Relaxed point defects in CaAlSnN3 (Pmc21)

Each is one defect in a periodic cell, named by the atoms that it adds and removes. Nearby atoms may have rearranged, and its site needn't be the most stable one. Unless it was free, the lattice is the bulk crystal's, which may come from another functional.

One interstitial N atom (Al16Ca16N49Sn16, charge +3), loosely relaxed in r2SCAN:
97
Lattice="0 12.0127 0 -10.5519 6.0064 0 0 6.0064 10.6971" pbc="T T T"
Ca -5.23 4.92 0.031
Ca -5.295 10.93 0.014
Sn -7.209 7.95 0.119
Sn -3.378 8.03 0.093
Al -1.64 11.077 0.058
Sn -3.324 13.937 0.123
Sn -7.16 14.045 0.095
Al -8.882 17.09 0.071
Al -1.742 5.066 0.153
Ca -10.545 8.064 0.168
Al -8.786 11.083 0.157
N -1.907 11.287 1.936
N -2.065 5.264 1.963
N -8.474 11.287 1.97
N -8.623 17.307 1.95
N -3.12 8.133 2.138
N -7.441 14.149 2.138
N -7.426 8.037 2.188
N -3.121 14.019 2.193
Ca -10.536 15.945 2.304
N -5.276 4.731 2.487
N -0.007 7.533 2.548
N -5.256 10.753 2.476
N -0.001 1.758 2.559
Ca -10.541 10.241 2.627
Al -1.789 6.928 2.737
Ca -5.249 7.095 2.659
Ca -5.316 13.111 2.665
Sn -3.365 3.977 2.792
Al -8.9 6.95 2.814
Sn -7.166 10.002 2.791
Sn -3.324 10.091 2.764
Al -8.771 12.946 2.752
Al -1.642 12.934 2.813
Sn -7.215 16.099 2.777
N -2.169 6.635 4.575
N -8.412 12.677 4.595
N -1.871 12.606 4.689
N -8.669 18.667 4.684
N -7.441 9.868 4.842
N -3.113 9.889 4.828
N -3.079 15.838 4.84
N -7.432 15.92 4.839
Ca -0.035 7.384 4.97
N -5.335 7.228 5.117
N -10.542 10.502 5.122
N -5.23 13.254 5.11
Ca -0.004 14.032 5.233
Ca -5.3 10.9 5.301
Ca -5.233 16.882 5.3
Al -1.734 5.013 5.446
Sn -3.426 7.943 5.442
Sn -7.242 7.917 5.462
Al -8.804 11.041 5.453
Sn -3.306 13.889 5.452
Sn -7.149 13.972 5.478
Al -1.828 10.973 5.608
Al -8.715 17.037 5.591
N -10.544 15.909 5.822
N -9.932 15.023 6.639
N -1.907 5.333 7.306
N -8.619 11.341 7.317
N -2.067 11.323 7.383
N -10.477 14.027 7.423
N -8.424 17.378 7.368
N -3.206 8.084 7.5
N -3.076 14.165 7.496
N -7.443 20.196 7.51
N -7.293 14.064 7.55
N -5.273 10.778 7.754
N -5.245 16.777 7.76
N -10.539 19.553 7.893
Ca -5.173 13.107 8.019
Ca -5.356 19.11 8.003
Ca -10.533 22.028 7.981
Al -1.804 7.017 8.081
Sn -7.185 10.131 8.126
Al -8.741 13.018 8.111
Sn -3.337 16.119 8.116
Sn -3.403 10.027 8.173
Al -1.747 13.026 8.153
Sn -7.134 16.036 8.155
Al -8.77 19.047 8.158
Ca -10.525 16.73 8.307
N -1.831 6.807 9.94
N -2.046 12.736 9.992
N -8.699 12.814 9.969
N -8.495 18.756 9.999
N -3.109 9.897 10.207
N -7.391 10.013 10.181
N -7.42 15.921 10.198
N -3.127 16.007 10.172
N -5.286 13.273 10.475
N -5.251 19.286 10.459
N -10.536 22.267 10.498
N -10.539 16.471 10.609
Ca -10.547 19.803 10.595

One interstitial N atom (Al16Ca16N49Sn16, charge -1), loosely relaxed in r2SCAN:
97
Lattice="0 12.0127 0 -10.5519 6.0064 0 0 6.0064 10.6971" pbc="T T T"
Ca -5.266 4.95 0.049
Ca -0.041 7.951 0.004
Al -1.667 5.008 0.094
Al -8.823 5.077 0.098
Sn -3.367 7.929 0.098
Sn -7.197 8.021 0.126
Al -1.65 11.042 0.113
Al -8.927 11.071 0.111
Sn -7.203 13.977 0.106
Sn -3.37 13.959 0.109
Ca -5.213 10.874 0.248
N -8.501 17.346 1.949
N -1.893 5.197 1.969
N -8.817 11.335 1.972
N -1.93 11.259 1.972
N -3.008 7.892 2.12
N -7.541 8.179 2.164
N -7.471 14.134 2.166
N -3.124 14.084 2.172
N -5.017 9.77 2.358
N -0.026 1.609 2.507
N -5.242 4.812 2.493
N -0.019 7.774 2.546
N -5.644 11.099 2.586
Ca -10.445 16.173 2.645
Ca -0.044 3.98 2.693
Ca -5.304 7.357 2.683
Ca -5.312 13.27 2.707
Sn -3.333 4.047 2.793
Al -1.621 6.873 2.796
Al -8.869 6.981 2.796
Sn -3.067 9.823 2.8
Sn -7.433 10.141 2.825
Al -1.709 12.932 2.809
Al -8.918 13.008 2.805
Sn -7.165 16.094 2.791
N -8.547 18.745 4.649
N -1.974 6.675 4.661
N -8.583 12.736 4.658
N -2.008 12.701 4.663
N -7.402 15.95 4.846
N -7.469 9.926 4.888
N -3.014 9.856 4.869
N -3.111 15.911 4.853
Ca -5.247 10.869 5.104
N -5.28 7.27 5.17
N -10.549 10.305 5.192
N -5.292 13.278 5.18
N -10.506 16.38 5.167
Ca -0.024 7.953 5.273
Ca -0.005 13.886 5.322
Ca -5.251 16.936 5.292
Al -1.676 5.018 5.499
Sn -3.345 7.912 5.502
Sn -7.199 7.977 5.496
Al -1.652 11.039 5.494
Al -8.883 11.063 5.509
Sn -7.215 13.985 5.483
Sn -3.362 13.956 5.486
Al -8.826 17.08 5.489
N -1.981 5.254 7.348
N -1.959 11.255 7.34
N -8.531 17.311 7.341
N -8.563 11.297 7.354
N -7.447 14.124 7.54
N -3.13 14.061 7.543
N -3.14 8.051 7.559
N -7.423 20.1 7.556
N -5.258 10.744 7.688
N -5.252 16.734 7.72
N -0.012 7.656 7.805
N -0.006 13.671 7.806
Ca -5.302 13.086 7.952
Ca -10.517 16.069 7.962
Ca -5.287 19.072 8.038
Ca -10.535 22.084 7.982
Sn -3.369 10.037 8.13
Sn -7.155 10.062 8.126
Al -1.675 12.938 8.149
Al -8.876 12.98 8.148
Al -1.681 6.938 8.154
Sn -3.364 16.031 8.163
Sn -7.153 16.081 8.177
Al -8.879 18.98 8.159
N -1.973 12.7 9.993
N -8.559 12.772 9.998
N -1.975 18.73 10.014
N -8.623 18.775 10.019
N -3.161 9.927 10.203
N -7.371 9.955 10.195
N -3.082 15.905 10.206
N -7.397 16.009 10.238
N -0.006 10.288 10.405
N -5.299 13.276 10.423
N -5.287 19.263 10.472
N -10.505 22.367 10.493
Ca 0.001 7.904 10.672

One interstitial N atom (Al16Ca16N49Sn16, charge -3), loosely relaxed in r2SCAN:
97
Lattice="0 12.0127 0 -10.5519 6.0064 0 0 6.0064 10.6971" pbc="T T T"
Sn -3.322 1.979 0.148
Al -1.637 5.035 0.114
Sn -7.212 7.965 0.053
Sn -3.348 7.956 0.052
Al -8.808 11.015 0.09
Al -1.744 11.01 0.091
Sn -7.237 14 0.147
Al -8.913 17.055 0.114
N -1.955 5.26 1.964
N -8.549 11.291 1.963
N -2.002 11.285 1.963
N -8.594 17.281 1.964
N -7.447 8.066 2.138
N -3.115 8.056 2.138
N -7.454 14.097 2.184
N -3.108 14.088 2.185
N -5.274 4.737 2.379
N -5.274 10.703 2.442
N -0.022 1.65 2.483
N -10.54 13.663 2.482
Ca -5.282 7.097 2.575
Ca -10.534 10.076 2.628
Ca -0.011 10.077 2.626
Ca -5.281 13.081 2.618
Sn -3.354 4.039 2.782
Al -1.675 6.945 2.778
Al -8.884 6.95 2.78
Sn -7.192 10.026 2.772
Sn -3.359 10.018 2.771
Al -8.85 12.959 2.843
Al -1.71 12.954 2.843
Sn -7.196 16.058 2.781
N -1.976 6.727 4.634
N -8.584 18.748 4.635
N -8.531 12.77 4.69
N -2.031 12.763 4.691
N -7.46 9.929 4.833
N -3.088 9.919 4.833
N -7.429 15.937 4.796
N -3.12 15.927 4.797
N -5.282 13.053 4.941
N -5.281 7.362 4.997
N -0.018 4.341 5.125
N -10.53 16.355 5.12
Ca -5.273 10.817 5.312
Ca -10.518 13.925 5.316
Ca -0.047 13.924 5.317
Sn -3.354 7.958 5.45
Ca -5.273 16.966 5.386
Al -1.717 5.034 5.454
Sn -7.206 7.965 5.45
Al -8.89 11.08 5.458
Al -1.661 11.074 5.457
Al -8.835 17.052 5.453
Sn -7.049 14.013 5.557
Sn -3.513 14.007 5.558
N -5.277 15.201 6.815
N -8.683 11.235 7.336
N -1.862 11.225 7.337
N -8.462 17.259 7.29
N -2.092 17.25 7.29
N -3.121 8.104 7.498
N -7.439 20.126 7.498
N -7.598 14.05 7.567
N -2.969 14.032 7.57
N -0.087 7.619 7.832
N -5.273 10.697 7.82
N -10.474 19.637 7.835
Ca -5.283 13.151 8.01
Ca -10.402 16.028 7.968
Ca -0.141 16.033 7.966
Sn -6.922 16.063 8.019
Sn -3.632 16.054 8.019
Al -1.762 6.898 8.119
Sn -7.253 10.072 8.122
Sn -3.294 10.065 8.123
Al -8.955 12.927 8.143
Al -1.603 12.921 8.143
Al -8.798 18.917 8.12
Ca -5.28 19.45 8.181
N -5.275 17.334 8.364
N -8.633 12.719 10.011
N -1.924 12.712 10.012
N -8.532 18.719 9.991
N -2.027 18.712 9.991
N -7.385 15.913 10.144
N -3.164 15.904 10.144
N -3.083 9.933 10.186
N -7.465 21.955 10.185
N -5.281 13.198 10.501
N -10.51 16.316 10.498
N -0.038 16.319 10.5
Ca -0.041 7.892 10.648
Ca -5.273 10.845 10.642
Ca -5.274 17.033 10.642
N -5.281 19.455 10.649
Ca -10.522 19.907 10.646

One interstitial N atom (Al16Ca16N49Sn16, charge +2, atomic moments summing to 0.6 μB), loosely relaxed in r2SCAN:
97
Lattice="0 12.0127 0 -10.5519 6.0064 0 0 6.0064 10.6971" pbc="T T T"
Al -1.676 5.056 0.111
Ca -10.546 7.971 0.075
Sn -7.155 8.006 0.135
Sn -3.344 7.971 0.137
Al -1.669 11.041 0.096
Al -8.841 11.068 0.112
Sn -7.189 13.992 0.134
Sn -3.378 14.005 0.139
Al -8.854 17.061 0.09
N -1.98 11.303 1.938
N -8.536 17.323 1.932
N -1.955 5.296 1.963
N -8.561 11.314 1.964
N -7.424 8.116 2.175
N -3.125 8.084 2.185
N -7.407 14.104 2.182
N -3.109 14.112 2.179
N -5.262 4.753 2.427
N -5.253 10.758 2.426
N -10.541 7.678 2.464
N -10.542 13.72 2.519
Ca -5.283 7.103 2.642
Ca -5.253 13.109 2.642
Ca -10.53 16.169 2.558
Ca -10.532 10.113 2.659
Sn -3.342 4.073 2.778
Al -8.851 6.972 2.777
Al -1.683 6.967 2.783
Sn -7.176 10.086 2.775
Sn -3.337 10.058 2.776
Al -8.844 12.983 2.783
Al -1.677 12.971 2.777
Sn -7.181 16.075 2.773
N -1.968 12.724 4.619
N -8.557 18.739 4.619
N -1.959 6.745 4.663
N -8.567 12.764 4.663
N -3.11 9.913 4.835
N -7.404 9.971 4.832
N -7.402 15.931 4.833
N -3.114 15.965 4.835
Ca -10.541 14.037 5.022
N -5.305 7.26 5.06
N -5.224 13.26 5.056
N -10.534 10.329 5.177
N -10.532 16.393 5.205
Ca -5.244 10.922 5.32
Ca -5.268 16.934 5.322
Ca -10.542 19.895 5.288
Sn -7.203 7.995 5.404
Sn -3.401 7.952 5.418
Sn -7.122 13.969 5.419
Sn -3.326 13.989 5.401
Al -1.662 5.054 5.454
Al -8.857 11.07 5.45
Al -1.695 11.057 5.453
Al -8.82 17.071 5.454
N -1.96 5.262 7.322
N -8.558 11.284 7.318
N -2.073 11.306 7.294
N -8.443 17.323 7.294
N -3.343 8.038 7.502
N -7.164 14.055 7.505
N -3.066 14.121 7.459
N -7.464 20.14 7.461
N -5.277 10.753 7.785
N -5.235 16.771 7.789
N -10.54 19.56 7.828
N -0.581 7.981 7.909
N -9.948 14.008 7.855
Ca -10.531 22.021 7.937
Ca -5.088 13.065 8.024
Ca -10.532 16.519 7.998
Ca -5.437 19.083 8.019
Sn -7.166 10.035 8.124
Sn -3.378 10.019 8.133
Al -1.716 12.975 8.125
Sn -7.135 16.035 8.132
Sn -3.354 16.028 8.127
Al -8.809 18.987 8.127
Al -2.129 6.845 8.18
Al -8.397 12.872 8.167
N -1.991 6.752 9.999
N -1.998 12.736 9.978
N -8.551 12.776 9.986
N -8.53 18.751 9.979
N -7.411 9.943 10.176
N -3.116 9.933 10.184
N -3.108 15.932 10.18
N -7.398 15.951 10.183
N -5.261 13.273 10.475
N -10.533 16.371 10.471
N -5.274 19.286 10.472
N -10.535 22.358 10.47
Ca -10.543 19.917 10.642
Ca -5.268 10.921 10.688
Ca -5.246 16.933 10.685

One interstitial N atom (Al16Ca16N49Sn16, charge -2, atomic moments summing to 0.7 μB), loosely relaxed in r2SCAN:
97
Lattice="0 12.0127 0 -10.5519 6.0064 0 0 6.0064 10.6971" pbc="T T T"
Al -1.648 5.033 0.114
Sn -3.35 7.946 0.067
Sn -7.21 7.953 0.067
Al -8.826 11.02 0.095
Al -1.726 11.015 0.096
Sn -7.226 13.987 0.134
Sn -3.332 13.981 0.136
Al -8.902 17.052 0.113
N -1.965 5.261 1.964
N -8.557 11.282 1.962
N -1.993 11.276 1.962
N -8.586 17.28 1.964
N -7.435 8.069 2.145
N -3.127 8.06 2.145
N -7.446 14.091 2.177
N -3.116 14.082 2.178
N -5.274 4.733 2.392
N -0.013 1.651 2.47
N -5.275 10.74 2.467
N -10.547 13.662 2.471
Ca -5.281 7.09 2.602
Ca -10.54 10.073 2.626
Ca -0.007 10.071 2.625
Ca -5.282 13.107 2.645
Sn -3.356 4.034 2.782
Al -8.878 6.95 2.777
Al -1.681 6.945 2.777
Sn -7.19 10.031 2.776
Sn -3.36 10.025 2.775
Al -8.861 12.955 2.814
Al -1.697 12.951 2.815
Sn -7.194 16.053 2.781
N -1.983 6.722 4.632
N -8.578 18.743 4.632
N -8.55 12.744 4.663
N -2.008 12.737 4.663
N -7.444 9.934 4.838
N -3.106 9.927 4.838
N -7.426 15.933 4.808
N -3.124 15.924 4.809
N -5.28 7.342 5.036
N -5.281 13.157 5.04
N -0.018 4.332 5.125
N -10.53 16.343 5.122
Ca -5.275 10.867 5.328
Ca -10.537 13.917 5.306
Ca -0.027 13.919 5.307
Sn -7.206 7.967 5.446
Sn -3.354 7.962 5.447
Ca -5.274 16.963 5.365
Al -1.711 5.034 5.454
Al -8.891 11.062 5.458
Al -1.659 11.055 5.458
Sn -7.139 13.993 5.52
Sn -3.42 13.985 5.52
Al -8.842 17.052 5.452
N -5.279 15.335 6.962
N -8.665 11.24 7.33
N -1.88 11.231 7.331
N -8.487 17.264 7.295
N -2.067 17.257 7.296
N -3.121 8.104 7.497
N -2.978 14.036 7.543
N -7.587 14.052 7.542
N -7.44 20.125 7.496
N -0.075 7.623 7.822
N -5.274 10.707 7.813
N -10.486 19.641 7.824
Ca -5.281 13.162 7.993
Ca -10.438 16.029 7.967
Ca -0.107 16.035 7.969
Al -1.748 6.91 8.121
Sn -7.244 10.07 8.128
Sn -3.305 10.064 8.127
Al -8.947 12.929 8.136
Al -1.61 12.923 8.136
Sn -3.542 16.042 8.064
Sn -7.012 16.051 8.066
Al -8.812 18.928 8.12
Ca -5.281 19.426 8.122
N -5.275 17.281 8.313
N -8.622 12.716 10.001
N -1.936 12.709 10.002
N -8.538 18.716 9.987
N -2.021 18.71 9.988
N -3.098 9.929 10.189
N -7.392 15.911 10.163
N -3.156 15.902 10.162
N -7.45 21.95 10.19
N -5.281 13.213 10.484
N -10.521 16.318 10.496
N -0.027 16.319 10.497
Ca -0.034 7.896 10.64
Ca -5.274 10.868 10.646
N -5.28 19.403 10.585
Ca -10.529 19.909 10.639
Ca -5.273 17.009 10.659

One interstitial Ca atom (Al16Ca17N48Sn16, charge +2), loosely relaxed in r2SCAN:
97
Lattice="0 12.0127 0 -10.5519 6.0064 0 0 6.0064 10.6971" pbc="T T T"
Ca -5.215 4.906 0.006
Ca -5.332 10.914 0.007
Al -1.726 5.045 0.121
Sn -7.209 7.942 0.116
Sn -3.405 7.983 0.145
Al -1.681 11.032 0.137
Al -8.821 11.056 0.12
Sn -3.348 13.944 0.117
Sn -7.151 13.994 0.144
Al -8.87 17.043 0.137
N -2.073 5.297 1.953
N -8.473 11.307 1.952
N -1.951 11.251 2.009
N -8.598 17.263 2.01
N -7.424 8.035 2.185
N -3.147 8.097 2.186
N -3.134 14.033 2.185
N -7.411 14.111 2.185
N -0.003 1.756 2.448
Ca -10.548 10.365 2.409
N -5.241 4.734 2.461
N -0.001 7.553 2.519
N -5.304 10.744 2.459
Ca -10.549 15.979 2.592
Ca -5.268 7.082 2.678
Ca -5.292 13.091 2.678
Sn -3.339 3.983 2.797
Al -8.888 6.936 2.773
Al -1.739 6.949 2.8
Sn -7.205 9.996 2.799
Sn -3.396 10.05 2.767
Al -1.668 12.938 2.771
Al -8.815 12.958 2.799
Sn -7.152 16.062 2.767
N -2.102 6.732 4.637
N -8.453 12.742 4.637
N -1.828 12.715 4.686
Ca -0.014 14.486 4.674
N -8.729 18.729 4.687
N -7.514 9.854 4.845
N -3.246 9.916 4.842
N -7.304 15.929 4.842
N -3.027 15.852 4.844
N -5.348 7.222 5.138
N -10.549 10.648 5.087
N -5.209 13.232 5.137
N -10.55 16.259 5.152
Ca -0.003 7.749 5.286
Ca -5.375 10.888 5.348
Ca -5.172 16.892 5.345
Al -1.782 10.884 5.38
Al -8.768 16.897 5.378
Al -1.726 5.103 5.477
Sn -7.262 7.905 5.498
Sn -3.441 7.957 5.475
Al -8.821 11.112 5.477
Sn -3.294 13.907 5.499
Sn -7.116 13.968 5.475
Ca 0 12.414 6.27
N -2.021 5.269 7.331
N -8.528 11.278 7.331
N -1.901 11.311 7.296
N -8.648 17.322 7.298
N -3.12 8.095 7.518
N -7.437 14.107 7.517
N -3.146 14.084 7.564
N -7.412 20.097 7.563
N -0.002 7.604 7.831
N -5.244 10.766 7.796
N -5.302 16.77 7.791
Ca -5.296 13.116 8.032
Ca -5.263 19.121 8.029
Ca -10.55 22.142 8.031
Sn -3.33 10.06 8.123
N -0.004 13.71 8.069
Ca -10.548 15.92 8.095
Sn -7.218 16.072 8.122
Al -1.696 6.937 8.152
Sn -7.162 10.053 8.17
Al -8.859 12.945 8.152
Sn -3.386 16.055 8.168
Al -1.762 13.005 8.276
Al -8.794 19.015 8.276
N -8.586 12.714 10.01
N -1.97 18.715 10.01
N -2.05 12.725 10.059
N -8.506 18.738 10.058
N -3.098 9.896 10.173
N -7.385 9.951 10.229
N -7.449 15.908 10.172
N -3.164 15.951 10.227
N -5.296 13.257 10.475
N -5.262 19.264 10.473
N -10.55 22.315 10.54
N -10.549 16.387 10.563
Ca -0.005 7.903 10.676
Ca -0.004 13.875 10.673

One interstitial Al atom (Al17Ca16N48Sn16, charge +3), loosely relaxed in r2SCAN:
97
Lattice="0 12.0127 0 -10.5519 6.0064 0 0 6.0064 10.6971" pbc="T T T"
Ca -5.229 4.914 0.013
Ca -5.316 10.921 0.013
Sn -3.352 1.962 0.099
Ca 0 7.948 0.142
Sn -7.199 7.971 0.098
Sn -3.374 7.959 0.124
Al -1.701 11.034 0.111
Sn -7.176 13.968 0.125
Al -8.845 17.042 0.11
Ca 0 1.749 0.194
Al -1.671 5.058 0.16
Al -8.872 11.068 0.158
N -1.989 5.326 1.989
N -8.554 11.334 1.988
N -1.984 11.292 1.982
N -8.56 17.3 1.981
N -7.434 8.111 2.15
N -3.138 8.084 2.176
N -7.412 14.096 2.178
N -3.118 14.112 2.151
N -5.253 4.78 2.46
N -5.287 10.784 2.458
N -10.551 7.656 2.583
Ca -10.547 10.164 2.589
N -10.55 13.741 2.564
Ca -10.546 16.162 2.609
Ca -5.29 7.131 2.674
Sn -3.387 10.045 2.747
Ca -5.261 13.135 2.675
Sn -7.155 16.056 2.748
Sn -3.341 4.056 2.79
Al -8.824 6.965 2.802
Al -1.691 6.989 2.828
Sn -7.201 10.066 2.79
Al -8.857 12.996 2.828
Al -1.725 12.971 2.801
N -1.976 6.738 4.672
N -8.573 12.748 4.672
N -2.044 12.768 4.656
N -8.506 18.777 4.657
N -7.429 9.943 4.844
N -3.147 9.916 4.825
N -7.392 15.925 4.825
N -3.114 15.945 4.845
Ca -0.002 14.081 5.025
N -5.262 7.271 5.143
N -5.289 13.274 5.146
N -10.547 10.393 5.201
Ca 0.001 7.908 5.314
Ca -5.298 10.919 5.304
N -10.547 16.664 5.278
Ca -5.243 16.929 5.304
Al -1.835 11.077 5.361
Al -8.706 17.085 5.36
Al -1.695 5.063 5.482
Sn -7.155 8.009 5.479
Sn -3.353 7.959 5.47
Al -8.85 11.072 5.482
Sn -7.196 13.968 5.471
Sn -3.395 14.011 5.48
Al -10.549 17.748 6.836
N -8.504 11.235 7.337
N -1.786 11.259 7.342
N -2.041 17.24 7.337
N -8.759 17.268 7.34
N -3.063 8.096 7.522
N -7.486 14.107 7.523
N -7.382 20.083 7.55
N 0.001 13.444 7.58
N -3.168 14.073 7.55
N -5.196 10.765 7.757
N -10.549 13.483 7.753
N -5.347 16.772 7.758
Ca -10.548 22.11 7.902
Ca -5.336 13.114 8.01
Ca -5.215 19.121 8.01
Al -1.691 6.879 8.149
Sn -3.304 10.042 8.134
Al -8.855 12.886 8.149
Sn -7.239 16.051 8.133
Sn -7.116 10.041 8.164
Al -1.767 13.003 8.195
Sn -3.428 16.045 8.164
Al -8.783 19.014 8.194
Ca -10.544 15.605 8.443
N -8.578 12.728 10.007
N -1.928 12.763 10.02
N -1.972 18.733 10.007
N -8.621 18.774 10.019
N -7.373 9.935 10.217
N -3.075 9.943 10.178
N -3.171 15.938 10.217
N -7.468 15.953 10.177
N -5.282 13.265 10.449
N -5.269 19.272 10.45
N -10.549 22.336 10.511
N -10.546 16.267 10.656

One interstitial Sn atom (Al16Ca16N48Sn17, charge +4), loosely relaxed in r2SCAN:
97
Lattice="0 12.0127 0 -10.5519 6.0064 0 0 6.0064 10.6971" pbc="T T T"
Ca -5.317 4.911 0.028
Ca -5.209 10.914 0.031
Ca -0.001 1.849 0.114
Al -1.664 5.027 0.144
Al -8.81 5.074 0.084
Sn -3.349 7.924 0.137
Sn -7.168 7.999 0.122
Al -8.871 11.047 0.146
Al -1.719 11.068 0.087
Sn -7.203 13.946 0.141
Sn -3.382 13.991 0.124
N -2.07 11.337 1.918
N -8.453 17.362 1.915
N -1.918 5.253 2.033
N -8.615 11.283 2.036
N -3.125 8.01 2.217
N -7.429 8.136 2.159
N -7.431 14.039 2.221
N -3.126 14.121 2.161
Ca -10.531 16.446 2.338
N -5.311 4.746 2.47
N -0.007 7.82 2.466
N -5.212 10.748 2.481
N 0 1.557 2.587
Ca -10.537 9.983 2.597
Sn -3.399 4.054 2.735
Ca -5.313 7.097 2.667
Sn -7.135 10.077 2.735
Ca -5.248 13.102 2.668
Al -1.631 6.946 2.764
Al -8.788 6.976 2.812
Sn -3.305 9.996 2.769
Al -8.926 12.975 2.774
Al -1.759 12.97 2.813
Sn -7.219 16.021 2.773
Ca -0.069 8.71 4.649
N -2.162 12.753 4.636
N -8.391 18.772 4.635
N -1.74 6.708 4.763
N -2.922 9.83 4.81
N -7.25 9.923 4.813
N -8.815 12.735 4.763
N -7.57 15.871 4.816
N -3.281 15.913 4.813
N -5.164 7.235 5.126
N -5.394 13.234 5.131
N -10.541 16.84 5.134
N -10.541 10.408 5.272
Ca -5.111 10.896 5.309
Ca 0 13.638 5.302
Ca -5.406 16.909 5.319
Al -1.885 4.851 5.431
Al -8.647 10.872 5.428
Sn -3.283 7.935 5.515
Sn -7.067 7.977 5.487
Al -1.747 11.16 5.5
Sn -7.273 13.964 5.511
Sn -3.487 13.972 5.488
Al -8.785 17.168 5.495
Sn -10.545 12.386 6.074
N -1.942 5.273 7.292
N -8.591 11.294 7.289
N -2.017 11.282 7.347
N -8.516 17.301 7.345
N -3.14 14.083 7.524
N -7.416 20.105 7.522
N -3.127 8.091 7.566
N -7.428 14.116 7.563
N -0.001 7.565 7.714
N -5.28 10.753 7.759
N -0.001 13.617 7.838
N -5.249 16.762 7.768
Ca -5.281 13.095 8.04
Ca -10.538 16.18 8.004
Sn -7.165 10.034 8.143
Sn -3.369 16.029 8.147
Ca -5.28 19.103 8.051
Ca -10.537 21.932 8.086
Al -1.793 6.948 8.211
Sn -3.377 10.062 8.192
Al -1.699 12.95 8.167
Al -8.755 12.967 8.21
Sn -7.158 16.081 8.193
Al -8.851 18.964 8.168
N -1.982 6.755 10.013
N -1.956 12.715 10.027
N -8.567 12.776 10.012
N -8.593 18.737 10.028
N -3.156 9.955 10.244
N -3.093 15.897 10.186
N -7.376 15.979 10.246
N -7.434 21.92 10.183
N -5.272 13.262 10.481
N -10.54 16.269 10.531
N -5.283 19.264 10.491
N -10.538 22.425 10.538
Ca -0.004 13.946 10.681

One interstitial Sn atom (Al16Ca16N48Sn17, charge +2), loosely relaxed in r2SCAN:
97
Lattice="0 12.0127 0 -10.5519 6.0064 0 0 6.0064 10.6971" pbc="T T T"
N -0.057 4.207 0.106
Sn -7.17 7.993 0.06
Sn -3.336 7.977 0.143
Al -8.921 11.029 0.137
Al -1.668 11.066 0.094
Sn -7.172 13.942 0.096
Ca -10.526 13.969 0.058
Sn -3.377 13.978 0.098
Al -8.818 17.041 0.084
Al -1.696 5.108 0.235
Ca -10.413 7.651 0.319
N -8.555 17.334 1.942
N -2.019 5.353 2.04
N -8.579 11.339 1.973
N -1.966 11.318 1.952
N -7.428 8.149 2.101
N -7.409 14.082 2.145
N -3.121 14.135 2.143
N -3.148 8.092 2.202
N -5.269 4.801 2.396
N -0.006 7.773 2.492
N -5.263 10.789 2.459
Ca -0.013 4.104 2.637
N -10.539 7.621 2.615
Ca -10.528 16.192 2.625
Ca -5.304 7.145 2.704
Ca -5.26 13.134 2.665
Sn -7.161 16.056 2.681
Sn -3.378 4.077 2.798
Al -8.787 6.999 2.778
Al -1.672 7.018 2.847
Sn -7.201 10.102 2.769
Sn -3.348 10.067 2.754
Al -8.888 13.006 2.801
Al -1.727 12.986 2.797
N -2.08 12.771 4.619
N -8.403 18.858 4.567
N -1.905 6.759 4.705
N -8.632 12.765 4.652
N -7.41 15.918 4.726
N -3.074 9.918 4.814
N -7.389 10.012 4.83
N -3.168 15.985 4.847
N -5.294 13.319 5.124
Ca -10.528 19.861 5.148
N -0.001 4.271 5.189
N -5.236 7.287 5.173
Ca -5.25 10.972 5.276
N -10.47 16.701 5.262
Al -8.619 17.2 5.29
Al -1.782 11.136 5.423
Ca -10.531 14.042 5.402
Sn -7.224 13.981 5.426
Ca -5.318 16.932 5.368
Al -1.674 5.036 5.456
Sn -3.317 7.968 5.482
Sn -7.123 8.08 5.486
Al -8.886 11.071 5.455
Sn -3.386 14.035 5.47
N -8.136 17.552 7.097
N -8.6 11.279 7.311
N -2.093 11.294 7.285
N -2.018 17.175 7.313
Sn -10.294 17.019 7.424
N -7.5 14.119 7.476
N -3.108 14.072 7.528
N -7.364 20.233 7.542
N -3.11 8.093 7.566
N -0.057 7.47 7.724
N -5.329 10.887 7.742
N -10.5 19.324 7.662
N -5.281 16.676 7.82
Ca -10.543 22.044 7.86
Ca -5.319 13.211 7.971
Ca -5.294 19.047 7.974
Al -1.714 6.773 8.093
Sn -3.52 10.082 8.078
Al -8.904 12.945 8.114
Sn -7.234 16.048 8.13
Al -8.686 19.073 8.137
Sn -7.194 10.152 8.171
Al -1.747 12.939 8.16
Sn -3.388 16.002 8.177
Ca -0.938 9.166 8.975
N -1.906 6.802 9.994
N -8.515 12.714 9.958
N -1.923 12.761 10.024
N -8.592 18.736 9.972
N -3.083 9.948 10.132
N -7.466 15.965 10.172
N -3.115 15.953 10.227
N -7.36 21.939 10.226
N -5.247 13.324 10.415
N -5.262 19.24 10.425
N -10.525 22.374 10.469
Ca -5.24 10.982 10.689
Ca -5.294 16.894 10.687
